Relaxed structures from a DFT study of B on Si's site next to a vacancy of Ge in SiGe (F-43m)

They can include metastable forms and reference structures, such as a clean host or a free molecule. Learned potentials proposed many of the starting structures, and made any amorphous part.

A periodic cell (BGe107Si107, charge -2, net moment 1 μB), relaxed in HSE06:
215
Lattice="-0.0001 0 -16.6403 16.6402 0 0.0001 0 -16.6402 0" pbc="T T T"
Ge 5.556 -16.632 -16.63
Ge 11.094 -16.635 -16.607
Ge 8.319 -13.87 -16.626
Ge 13.855 -13.872 -16.629
Ge 11.084 -11.1 -16.634
Ge 2.774 -8.316 -16.637
Ge 8.328 -8.309 -16.627
Ge 13.861 -8.314 -16.637
Ge 5.555 -5.537 -16.628
Ge 11.103 -5.504 -16.595
Ge 16.634 -5.54 -16.634
Ge 2.776 -2.766 -16.626
Ge 8.346 -2.751 -16.605
Ge 13.852 -2.762 -16.61
Ge 16.621 0 -16.621
Si 1.394 -15.253 -15.26
Si 4.16 -12.479 -15.255
Si 15.253 -12.479 -15.255
Si 1.381 -9.7 -15.252
Si 12.476 -9.708 -15.253
Si 6.947 -15.265 -15.227
Si 12.472 -15.238 -15.215
Si 9.718 -12.502 -15.232
Si 6.941 -9.707 -15.247
Si 4.162 -6.927 -15.247
Si 9.709 -6.906 -15.228
Si 15.239 -6.919 -15.245
Si 1.378 -4.15 -15.243
Si 6.946 -4.146 -15.239
Si 12.448 -4.077 -15.165
Si 4.18 -1.385 -15.236
Si 9.711 -1.358 -15.185
Si 15.216 -1.366 -15.21
Ge 0.016 -13.859 -13.874
Ge 5.549 -13.863 -13.87
Ge 2.778 -11.083 -13.867
Ge 8.319 -11.107 -13.863
Ge 13.855 -11.104 -13.862
Ge 5.558 -8.309 -13.862
Ge 11.092 -8.319 -13.86
Ge 16.631 -8.313 -13.863
Ge 2.773 -5.538 -13.861
Ge 13.856 -5.521 -13.855
Ge 16.624 -2.766 -13.855
Ge 2.775 0 -13.864
Ge 8.38 -16.558 -13.792
Ge 13.817 -16.637 -13.792
Ge 11.029 -13.929 -13.804
Ge 8.345 -5.493 -13.826
Ge 5.587 -2.755 -13.83
Ge 11.15 -2.602 -13.699
Si 4.164 -15.253 -12.481
Si 15.267 -15.237 -12.497
Si 1.394 -12.474 -12.481
Si 6.946 -12.505 -12.468
Si 12.472 -12.518 -12.496
Si 4.168 -9.7 -12.476
Si 9.712 -9.72 -12.477
Si 15.245 -9.711 -12.48
Si 1.379 -6.925 -12.474
Si 6.951 -6.919 -12.476
Si 12.476 -6.925 -12.475
Si 4.17 -4.151 -12.478
Si 15.225 -4.131 -12.455
Si 1.383 -1.383 -12.475
Si 9.728 -4.078 -12.423
Si 6.993 -1.36 -12.443
Si 9.928 -15.466 -12.264
Si 12.358 -1.041 -12.142
Ge 8.379 -13.94 -11.175
Ge 2.775 -13.87 -11.093
Ge 13.816 -13.942 -11.098
Ge 5.555 -11.103 -11.101
Ge 11.093 -11.126 -11.099
Ge 16.62 -11.113 -11.093
Ge 2.769 -8.319 -11.093
Ge 8.328 -8.324 -11.093
Ge 13.858 -8.321 -11.092
Ge 5.558 -5.537 -11.092
Ge 11.095 -5.53 -11.088
Ge 16.625 -5.534 -11.092
Ge 2.773 -2.773 -11.091
Ge 13.824 -2.697 -11.116
Ge 5.553 0 -11.093
Ge 16.627 -0.002 -11.091
Ge 8.411 -2.665 -10.961
Si 12.354 -15.592 -10.055
Si 1.383 -15.259 -9.71
Si 6.993 -15.29 -9.733
Si 4.18 -12.498 -9.709
Si 9.71 -12.548 -9.735
Si 15.215 -12.524 -9.727
Si 1.376 -9.716 -9.711
Si 6.947 -9.724 -9.71
Si 12.472 -9.723 -9.715
Si 4.171 -6.936 -9.704
Si 9.711 -6.929 -9.708
Si 15.231 -6.917 -9.706
Si 1.39 -4.166 -9.704
Si 6.944 -4.143 -9.697
Si 12.445 -4.096 -9.719
Si 4.162 -1.386 -9.707
Si 15.256 -1.403 -9.69
B 9.393 -1.692 -9.401
Ge 11.149 -14.034 -8.492
Ge 13.822 -16.617 -8.398
Ge 10.967 -2.664 -8.429
Ge 8.411 -0.132 -8.428
Ge 5.587 -13.903 -8.338
Ge 16.623 -13.879 -8.327
Ge 2.776 -11.108 -8.327
Ge 8.346 -11.128 -8.342
Ge 13.852 -11.124 -8.331
Ge 5.556 -8.334 -8.324
Ge 11.094 -8.326 -8.325
Ge 16.621 -8.322 -8.325
Ge 2.774 -5.558 -8.319
Ge 8.316 -5.549 -8.317
Ge 13.832 -5.509 -8.331
Ge 0.013 -2.777 -8.316
Ge 5.538 -2.781 -8.312
Ge 2.773 -0.002 -8.32
Si 9.728 -15.31 -7.015
Si 15.224 -15.278 -6.963
Si 12.448 -12.568 -7.016
Si 9.701 -4.139 -6.955
Si 6.945 -1.396 -6.951
Si 12.445 -1.374 -6.997
Si 4.17 -15.255 -6.942
Si 1.378 -12.49 -6.943
Si 6.946 -12.495 -6.947
Si 4.161 -9.716 -6.938
Si 9.71 -9.725 -6.944
Si 15.237 -9.723 -6.944
Si 1.377 -6.941 -6.934
Si 6.935 -6.942 -6.931
Si 12.477 -6.928 -6.942
Si 4.153 -4.168 -6.925
Si 15.247 -4.156 -6.938
Si 1.39 -1.389 -6.927
Ge 2.772 -13.873 -5.555
Ge 8.345 -13.908 -5.6
Ge 13.856 -13.878 -5.573
Ge 5.555 -11.106 -5.556
Ge 11.103 -11.139 -5.589
Ge 16.634 -11.099 -5.553
Ge 8.327 -8.331 -5.55
Ge 13.86 -8.324 -5.553
Ge 11.092 -5.532 -5.561
Ge 13.832 -2.762 -5.585
Ge 5.558 -0.002 -5.557
Ge 11.095 -0.005 -5.564
Ge 16.624 -0.001 -5.56
Ge 2.772 -8.325 -5.55
Ge 5.55 -5.551 -5.542
Ge 16.631 -5.546 -5.547
Ge 2.774 -2.775 -5.535
Ge 8.316 -2.776 -5.545
Si 1.379 -15.26 -4.169
Si 6.951 -15.258 -4.174
Si 12.476 -15.258 -4.169
Si 4.162 -12.486 -4.166
Si 9.709 -12.505 -4.187
Si 15.239 -12.489 -4.174
Si 1.382 -9.711 -4.163
Si 6.936 -9.714 -4.162
Si 12.47 -9.724 -4.18
Si 4.158 -6.936 -4.157
Si 9.705 -6.925 -4.168
Si 15.245 -6.935 -4.158
Si 1.377 -4.159 -4.153
Si 6.935 -4.162 -4.151
Si 12.477 -4.151 -4.165
Si 4.171 -1.389 -4.157
Si 9.711 -1.385 -4.164
Si 15.231 -1.387 -4.176
Ge 5.558 -13.872 -2.784
Ge 11.092 -13.873 -2.775
Ge 16.631 -13.871 -2.78
Ge 2.774 -11.096 -2.777
Ge 8.328 -11.106 -2.785
Ge 13.861 -11.096 -2.779
Ge 5.55 -8.322 -2.771
Ge 11.095 -8.314 -2.779
Ge 16.638 -8.32 -2.774
Ge 2.772 -5.544 -2.768
Ge 8.327 -5.543 -2.762
Ge 13.86 -5.54 -2.77
Ge 5.557 -2.769 -2.759
Ge 11.094 -2.768 -2.767
Ge 16.622 -2.768 -2.771
Ge 2.77 0 -2.775
Ge 8.328 0 -2.769
Ge 13.858 -0.001 -2.772
Si 4.168 -15.257 -1.393
Si 9.712 -15.256 -1.373
Si 15.245 -15.253 -1.382
Si 1.381 -12.482 -1.393
Si 6.941 -12.487 -1.386
Si 12.476 -12.481 -1.385
Si 4.16 -9.708 -1.385
Si 9.708 -9.705 -1.388
Si 15.246 -9.704 -1.389
Si 1.382 -6.93 -1.382
Si 6.936 -6.931 -1.379
Si 12.47 -6.914 -1.37
Si 4.161 -4.155 -1.377
Si 9.71 -4.149 -1.367
Si 15.237 -4.15 -1.37
Si 1.376 -1.383 -1.377
Si 6.948 -1.383 -1.368
Si 12.472 -1.378 -1.37
Ge 2.778 -13.866 -0.01
Ge 5.553 -11.092 -0.001
Ge 16.637 -11.091 -0.002

A periodic cell (BGe107Si107, net moment 1 μB), relaxed in HSE06:
215
Lattice="-0.0001 0 -16.6403 16.6402 0 0.0001 0 -16.6402 0" pbc="T T T"
Ge 11.096 -16.63 -16.622
Ge 16.623 -16.632 -16.621
Ge 2.776 -8.314 -16.637
Ge 8.33 -8.305 -16.627
Ge 13.863 -8.308 -16.638
Ge 5.553 -5.539 -16.626
Ge 11.1 -5.484 -16.574
Ge 16.635 -5.539 -16.633
Ge 2.774 -2.767 -16.624
Ge 8.342 -2.763 -16.607
Ge 13.852 -2.755 -16.607
Ge 5.549 0.001 -16.637
Si 1.407 -15.251 -15.268
Si 4.158 -12.471 -15.262
Si 9.701 -12.472 -15.261
Si 15.263 -12.472 -15.262
Si 1.382 -9.695 -15.254
Si 6.938 -9.7 -15.25
Si 12.478 -9.7 -15.255
Si 6.929 -15.246 -15.246
Si 12.49 -15.238 -15.248
Si 4.16 -6.927 -15.246
Si 9.71 -6.903 -15.224
Si 15.239 -6.913 -15.244
Si 1.379 -4.153 -15.243
Si 6.944 -4.15 -15.235
Si 4.179 -1.388 -15.235
Si 9.719 -1.359 -15.206
Si 15.228 -1.372 -15.213
Si 12.461 -4.047 -15.135
Ge 5.537 -13.862 -13.871
Ge 11.094 -13.859 -13.874
Ge 0.045 -13.841 -13.893
Ge 2.783 -11.074 -13.871
Ge 8.32 -11.095 -13.864
Ge 13.871 -11.088 -13.874
Ge 5.561 -8.303 -13.861
Ge 11.095 -8.314 -13.861
Ge 16.632 -8.306 -13.863
Ge 2.771 -5.539 -13.858
Ge 16.631 -2.763 -13.851
Ge 2.778 0 -13.867
Ge 8.318 -16.627 -13.839
Ge 13.857 -16.592 -13.808
Ge 8.346 -5.492 -13.824
Ge 13.854 -5.518 -13.846
Ge 5.578 -2.765 -13.832
Ge 11.111 -2.572 -13.656
Si 4.159 -15.253 -12.48
Si 9.736 -15.253 -12.48
Si 15.318 -15.222 -12.511
Si 1.407 -12.465 -12.483
Si 6.929 -12.488 -12.487
Si 12.49 -12.485 -12.496
Si 4.168 -9.692 -12.478
Si 9.712 -9.71 -12.479
Si 15.25 -9.702 -12.481
Si 1.372 -6.916 -12.473
Si 6.953 -6.916 -12.47
Si 12.475 -6.925 -12.471
Si 4.168 -4.158 -12.474
Si 15.221 -4.118 -12.461
Si 1.395 -1.386 -12.474
Si 9.715 -4.084 -12.395
Si 6.97 -1.386 -12.418
Si 12.46 -1.026 -12.142
Ge 2.778 -13.867 -11.093
Ge 8.318 -13.895 -11.106
Ge 13.857 -13.926 -11.141
Ge 5.549 -11.096 -11.094
Ge 11.096 -11.111 -11.103
Ge 16.623 -11.113 -11.102
Ge 2.762 -8.317 -11.091
Ge 8.328 -8.322 -11.09
Ge 13.86 -8.32 -11.091
Ge 5.554 -5.544 -11.087
Ge 11.095 -5.536 -11.08
Ge 16.616 -5.525 -11.082
Ge 2.776 -2.779 -11.087
Ge 13.839 -2.706 -11.054
Ge 0.007 -0.002 -11.092
Ge 5.538 -0.003 -11.09
Ge 8.396 -2.68 -10.939
Si 12.46 -15.591 -10.067
Si 1.395 -15.259 -9.708
Si 6.97 -15.316 -9.708
Si 4.179 -12.499 -9.706
Si 9.719 -12.528 -9.734
Si 15.228 -12.521 -9.721
Si 1.373 -9.72 -9.708
Si 6.95 -9.726 -9.709
Si 12.474 -9.718 -9.713
Si 4.169 -6.945 -9.7
Si 9.708 -6.933 -9.7
Si 15.229 -6.918 -9.702
Si 1.399 -4.175 -9.7
Si 6.931 -4.158 -9.679
Si 12.429 -4.109 -9.695
Si 4.159 -1.394 -9.699
Si 15.303 -1.415 -9.678
B 9.381 -1.711 -9.382
Ge 11.111 -14.077 -8.522
Ge 10.948 -2.684 -8.41
Ge 8.396 -0.154 -8.413
Ge 13.839 -0.039 -8.387
Ge 5.579 -13.902 -8.328
Ge 16.631 -13.882 -8.331
Ge 2.774 -11.109 -8.326
Ge 8.342 -11.126 -8.331
Ge 13.852 -11.126 -8.339
Ge 5.555 -8.342 -8.32
Ge 11.094 -8.327 -8.321
Ge 16.62 -8.325 -8.324
Ge 2.775 -5.569 -8.312
Ge 8.311 -5.56 -8.308
Ge 13.836 -5.515 -8.321
Ge 0.034 -2.797 -8.296
Ge 5.528 -2.791 -8.302
Ge 2.776 -0.006 -8.315
Si 9.715 -15.339 -7.01
Si 15.221 -15.273 -6.975
Si 12.461 -12.598 -7.046
Si 12.429 -1.399 -6.984
Si 4.168 -15.26 -6.936
Si 1.379 -12.491 -6.941
Si 6.944 -12.499 -6.943
Si 4.159 -9.721 -6.936
Si 9.712 -9.726 -6.943
Si 15.236 -9.727 -6.942
Si 6.931 -6.952 -6.924
Si 1.375 -6.948 -6.93
Si 12.475 -6.932 -6.936
Si 4.147 -4.177 -6.916
Si 9.688 -4.156 -6.937
Si 15.25 -4.164 -6.929
Si 1.399 -1.394 -6.918
Si 6.931 -1.414 -6.935
Ge 2.771 -13.875 -5.554
Ge 8.346 -13.91 -5.602
Ge 13.854 -13.888 -5.575
Ge 11.1 -11.16 -5.609
Ge 5.553 -11.108 -5.554
Ge 16.635 -11.1 -5.554
Ge 13.86 -8.327 -5.553
Ge 11.091 -5.54 -5.553
Ge 13.836 -2.772 -5.578
Ge 11.095 -0.013 -5.557
Ge 16.616 -0.011 -5.568
Ge 2.772 -8.329 -5.547
Ge 8.327 -8.337 -5.545
Ge 5.549 -5.557 -5.536
Ge 16.632 -5.553 -5.54
Ge 2.775 -2.781 -5.524
Ge 8.311 -2.785 -5.534
Ge 5.554 -0.006 -5.55
Si 1.372 -15.261 -4.177
Si 6.953 -15.263 -4.177
Si 12.475 -15.263 -4.168
Si 4.16 -12.488 -4.167
Si 9.71 -12.51 -4.19
Si 15.24 -12.489 -4.18
Si 1.382 -9.713 -4.163
Si 6.933 -9.717 -4.161
Si 12.471 -9.734 -4.19
Si 4.155 -6.94 -4.154
Si 9.703 -6.93 -4.163
Si 15.244 -6.939 -4.154
Si 12.475 -4.157 -4.162
Si 9.708 -1.393 -4.161
Si 15.229 -1.391 -4.175
Si 1.375 -4.164 -4.146
Si 6.931 -4.169 -4.141
Si 4.169 -1.394 -4.148
Ge 5.561 -13.873 -2.791
Ge 11.095 -13.872 -2.779
Ge 16.632 -13.87 -2.787
Ge 2.776 -11.096 -2.779
Ge 8.33 -11.106 -2.789
Ge 13.863 -11.095 -2.785
Ge 0 -8.32 -2.773
Ge 5.55 -8.323 -2.77
Ge 11.097 -8.315 -2.778
Ge 2.772 -5.546 -2.764
Ge 8.327 -5.548 -2.756
Ge 13.86 -5.54 -2.767
Ge 5.556 -2.774 -2.751
Ge 11.094 -2.772 -2.766
Ge 16.62 -2.77 -2.768
Ge 2.762 -0.003 -2.776
Ge 8.328 -0.004 -2.771
Ge 13.86 -0.002 -2.774
Si 4.168 -15.255 -1.402
Si 9.712 -15.254 -1.383
Si 15.25 -15.253 -1.391
Si 1.382 -12.48 -1.399
Si 6.938 -12.483 -1.393
Si 12.478 -12.478 -1.393
Si 4.159 -9.707 -1.386
Si 9.705 -9.7 -1.393
Si 15.246 -9.701 -1.392
Si 1.382 -6.931 -1.381
Si 6.933 -6.933 -1.376
Si 12.471 -6.903 -1.36
Si 4.159 -4.158 -1.373
Si 9.712 -4.15 -1.367
Si 15.236 -4.151 -1.366
Si 1.373 -1.385 -1.373
Si 6.95 -1.384 -1.368
Si 12.474 -1.38 -1.375
Ge 2.783 -13.863 -0.02
Ge 8.32 -13.87 0.002
Ge 13.872 -13.859 -0.005
Ge 0.001 -11.084 -0.009
Ge 5.555 -11.089 -0.004
Ge 11.094 -11.087 -0.007

A periodic cell (BGe107Si107, net moment 1 μB), relaxed in HSE06:
215
Lattice="-0.0001 0 -16.6403 16.6402 0 0.0001 0 -16.6402 0" pbc="T T T"
Ge 5.608 -16.635 -16.578
Ge 11.102 -16.638 -16.627
Ge 8.338 -13.882 -16.611
Ge 5.554 -11.1 -16.637
Ge 11.101 -11.112 -16.625
Ge 8.325 -8.32 -16.628
Ge 5.554 -5.542 -16.63
Ge 2.788 -2.764 -16.631
Ge 8.33 -2.753 -16.612
Si 1.392 -15.256 -15.26
Si 12.495 -15.244 -15.252
Si 15.261 -12.472 -15.265
Si 1.398 -9.713 -15.258
Si 12.482 -9.688 -15.272
Si 15.261 -6.936 -15.266
Si 1.393 -4.156 -15.254
Si 15.26 -1.393 -15.265
Si 4.18 -12.495 -15.248
Si 9.72 -12.507 -15.217
Si 6.94 -9.716 -15.246
Si 4.166 -6.934 -15.25
Si 9.705 -6.915 -15.239
Si 6.942 -4.15 -15.239
Si 12.486 -4.165 -15.249
Si 4.19 -1.384 -15.228
Si 9.733 -1.375 -15.21
Si 7.045 -15.274 -15.14
Ge 0.004 -13.863 -13.878
Ge 2.786 -11.102 -13.867
Ge 8.33 -11.103 -13.855
Ge 13.892 -11.049 -13.897
Ge 0.019 -8.311 -13.875
Ge 5.554 -8.323 -13.862
Ge 11.092 -8.316 -13.871
Ge 13.871 -5.557 -13.875
Ge 2.79 -5.534 -13.865
Ge 16.638 -2.774 -13.868
Ge 2.778 0 -13.865
Ge 13.873 0 -13.877
Ge 5.575 -13.881 -13.85
Ge 11.14 -13.878 -13.812
Ge 8.328 -5.516 -13.836
Ge 11.105 -2.776 -13.843
Ge 5.601 -2.748 -13.828
Ge 8.52 -16.624 -13.661
Si 4.168 -15.259 -12.475
Si 15.248 -15.244 -12.499
Si 1.39 -12.485 -12.485
Si 6.975 -12.514 -12.465
Si 12.511 -12.416 -12.515
Si 4.177 -9.723 -12.476
Si 9.707 -9.7 -12.478
Si 15.268 -9.688 -12.487
Si 1.401 -6.927 -12.482
Si 6.935 -6.927 -12.478
Si 12.48 -6.935 -12.484
Si 15.244 -4.165 -12.491
Si 4.176 -4.141 -12.474
Si 1.382 -1.383 -12.483
Si 12.479 -1.359 -12.484
Si 9.707 -4.124 -12.422
Si 7.009 -1.379 -12.399
Si 10.066 -15.275 -12.147
Ge 16.622 -16.638 -11.107
Ge 2.773 -13.875 -11.095
Ge 8.387 -13.896 -11.058
Ge 13.808 -13.878 -11.145
Ge 5.568 -11.119 -11.087
Ge 11.091 -11.087 -11.095
Ge 16.62 -11.112 -11.106
Ge 2.776 -8.333 -11.095
Ge 8.314 -8.319 -11.091
Ge 13.866 -8.317 -11.097
Ge 11.089 -5.557 -11.094
Ge 5.549 -5.541 -11.091
Ge 16.637 -5.546 -11.099
Ge 2.77 -2.766 -11.094
Ge 13.838 -2.776 -11.11
Ge 5.556 0.001 -11.084
Ge 8.412 -2.698 -10.943
Si 12.143 -15.275 -10.07
Si 1.375 -15.26 -9.717
Si 6.984 -15.306 -9.699
Si 4.175 -12.506 -9.706
Si 15.213 -12.506 -9.725
Si 9.678 -12.432 -9.682
Si 1.373 -9.722 -9.712
Si 6.918 -9.695 -9.704
Si 12.474 -9.7 -9.712
Si 4.148 -6.925 -9.704
Si 9.698 -6.936 -9.703
Si 15.234 -6.915 -9.71
Si 6.935 -4.164 -9.683
Si 1.367 -4.144 -9.714
Si 12.417 -4.124 -9.711
Si 4.16 -1.386 -9.704
Si 15.205 -1.375 -9.738
B 9.381 -1.715 -9.386
Ge 13.656 -16.623 -8.525
Ge 11.054 -13.896 -8.391
Ge 10.939 -2.698 -8.417
Ge 8.409 -0.147 -8.414
Ge 5.578 -13.899 -8.325
Ge 16.607 -13.882 -8.342
Ge 2.767 -11.115 -8.328
Ge 8.296 -11.06 -8.3
Ge 13.851 -11.103 -8.335
Ge 5.524 -8.32 -8.316
Ge 11.087 -8.319 -8.319
Ge 16.623 -8.32 -8.33
Ge 8.302 -5.567 -8.306
Ge 2.751 -5.539 -8.324
Ge 13.831 -5.516 -8.332
Ge 5.533 -2.784 -8.312
Ge 16.607 -2.753 -8.334
Ge 2.765 0 -8.325
Si 9.694 -15.306 -6.989
Si 15.135 -15.274 -7.05
Si 12.46 -12.514 -6.979
Si 12.395 -1.379 -7.013
Si 4.161 -15.259 -6.94
Si 1.366 -12.498 -6.946
Si 6.929 -12.485 -6.934
Si 4.145 -9.72 -6.934
Si 9.699 -9.695 -6.922
Si 15.242 -9.716 -6.945
Si 1.372 -6.936 -6.94
Si 6.915 -6.947 -6.92
Si 12.473 -6.927 -6.94
Si 4.141 -4.164 -6.928
Si 9.679 -4.164 -6.939
Si 15.234 -4.15 -6.947
Si 1.366 -1.383 -6.947
Si 6.937 -1.407 -6.941
Ge 16.573 -16.635 -5.613
Ge 2.766 -13.874 -5.557
Ge 8.321 -13.899 -5.582
Ge 13.845 -13.881 -5.579
Ge 11.082 -11.119 -5.572
Ge 16.633 -11.1 -5.558
Ge 2.764 -8.322 -5.551
Ge 13.858 -8.323 -5.558
Ge 11.087 -5.541 -5.554
Ge 16.625 -5.542 -5.558
Ge 13.823 -2.748 -5.605
Ge 5.553 -0.003 -5.557
Ge 11.08 0.001 -5.561
Ge 5.54 -11.103 -5.544
Ge 8.312 -8.32 -5.528
Ge 5.535 -5.546 -5.54
Ge 2.756 -2.768 -5.549
Ge 8.308 -2.784 -5.537
Si 1.359 -15.263 -4.194
Si 6.936 -15.259 -4.166
Si 12.471 -15.259 -4.172
Si 4.154 -12.491 -4.158
Si 9.701 -12.506 -4.179
Si 15.244 -12.495 -4.184
Si 1.38 -9.712 -4.167
Si 12.472 -9.723 -4.181
Si 4.153 -6.939 -4.158
Si 9.699 -6.925 -4.152
Si 15.245 -6.934 -4.17
Si 1.376 -4.162 -4.165
Si 12.47 -4.141 -4.181
Si 4.163 -1.391 -4.168
Si 9.7 -1.386 -4.165
Si 15.223 -1.384 -4.194
Si 6.929 -9.72 -4.15
Si 6.924 -4.164 -4.145
Ge 2.778 -16.638 -2.783
Ge 5.553 -13.874 -2.771
Ge 11.091 -13.875 -2.778
Ge 16.638 -13.871 -2.789
Ge 2.773 -11.095 -2.777
Ge 8.323 -11.115 -2.772
Ge 13.863 -11.102 -2.791
Ge 5.547 -8.322 -2.768
Ge 11.09 -8.333 -2.78
Ge 16.637 -8.319 -2.783
Ge 2.769 -5.545 -2.774
Ge 8.319 -5.539 -2.755
Ge 13.86 -5.534 -2.794
Ge 5.544 -2.768 -2.76
Ge 11.089 -2.766 -2.775
Ge 16.627 -2.764 -2.792
Ge 8.321 0 -2.77
Ge 13.861 0 -2.783
Si 4.19 -15.263 -1.364
Si 9.713 -15.26 -1.379
Si 15.255 -15.256 -1.397
Si 1.392 -12.488 -1.396
Si 6.942 -12.498 -1.371
Si 12.48 -12.484 -1.395
Si 4.162 -9.712 -1.385
Si 9.708 -9.722 -1.377
Si 15.253 -9.713 -1.402
Si 1.386 -6.936 -1.39
Si 6.935 -6.936 -1.376
Si 12.478 -6.927 -1.406
Si 4.16 -4.162 -1.38
Si 15.249 -4.156 -1.397
Si 9.709 -4.144 -1.372
Si 1.392 -1.389 -1.397
Si 6.942 -1.383 -1.371
Si 12.479 -1.383 -1.387
Ge 2.785 -13.871 -0.002
Ge 13.874 -13.863 -0.009
Ge 0.009 -11.093 -0.013
Ge 2.778 -8.319 -0.001
Ge 13.87 -8.311 -0.023
Ge 0.004 -5.539 -0.008
Ge 11.094 -5.546 -0.001
Ge 13.863 -2.774 -0.002
Ge 0.006 0 -0.011
